Relaxed point defects in Ca2Pt6Ge (C2/m)

Each is one defect in a periodic cell, named by the atoms that it adds and removes. Nearby atoms may have rearranged, and its site needn't be the most stable one. Unless it was free, the lattice is the bulk crystal's, which may come from another functional.

One interstitial Cl atom (Ca16ClGe8Pt48), relaxed in r2SCAN with the lattice free:
73
Lattice="0 -11.1299 0 8.0704 5.565 6.0796 4.984 22.2598 18.3618" pbc="T T T"
Pt 0.855 -6.99 1.886
Pt 0.855 -4.144 1.886
Pt 0.867 -1.428 1.881
Pt 0.867 1.425 1.881
Pt 2.407 -4.229 4.208
Pt 4.858 -2.841 4.213
Pt 4.858 2.838 4.213
Pt 2.407 4.226 4.208
Pt 2.344 -1.448 4.281
Pt 2.344 1.444 4.281
Ca 4.869 -5.567 5.241
Ca 4.924 -0.002 5.458
Ge 3.26 -2.808 6.121
Ge 3.26 2.804 6.121
Ca 6.494 -2.799 6.933
Ca 6.494 2.795 6.933
Pt 4.119 -1.364 8.017
Pt 6.504 -0.002 8.008
Pt 4.119 1.36 8.017
Pt 4.126 4.21 8.001
Pt 6.503 5.563 7.985
Pt 4.126 6.916 8.001
Pt 8.119 -0.002 10.294
Pt 5.691 1.421 10.305
Pt 3.322 2.778 10.3
Pt 5.687 4.137 10.295
Pt 8.096 5.563 10.285
Pt 5.687 6.99 10.295
Pt 3.322 8.348 10.3
Pt 5.691 9.705 10.305
Ca 8.107 2.768 11.38
Ca 3.338 5.563 11.369
Ca 8.107 8.358 11.38
Ca 3.327 11.128 11.369
Ge 6.537 5.563 12.203
Ge 6.537 11.128 12.203
Ca 9.736 5.563 13.038
Ca 4.967 8.358 13.027
Ca 9.747 11.128 13.038
Ca 4.967 13.898 13.027
Pt 7.386 6.99 14.112
Pt 9.752 8.348 14.107
Pt 7.383 9.705 14.101
Pt 4.954 11.128 14.112
Pt 7.383 12.551 14.101
Pt 9.752 13.908 14.107
Pt 7.386 15.267 14.112
Pt 4.978 16.693 14.121
Pt 8.955 9.766 16.389
Pt 6.57 11.128 16.399
Pt 8.955 12.49 16.389
Pt 8.947 15.34 16.405
Pt 6.571 16.693 16.422
Pt 8.947 18.046 16.405
Ca 6.58 13.925 17.474
Ca 6.58 19.461 17.474
Ge 4.99 11.128 18.337
Ge 9.814 13.934 18.286
Ge 9.814 19.452 18.286
Ge 4.997 16.693 18.351
Ca 8.149 11.128 18.949
Ca 8.204 16.693 19.166
Pt 10.73 12.574 20.125
Pt 10.73 20.812 20.125
Pt 8.216 13.968 20.194
Pt 10.667 15.356 20.198
Pt 10.667 18.03 20.198
Pt 8.216 19.418 20.194
Cl 9.029 22.258 21.384
Pt 12.219 15.27 22.521
Pt 12.219 18.116 22.521
Pt 12.207 20.832 22.525
Pt 12.207 23.684 22.525
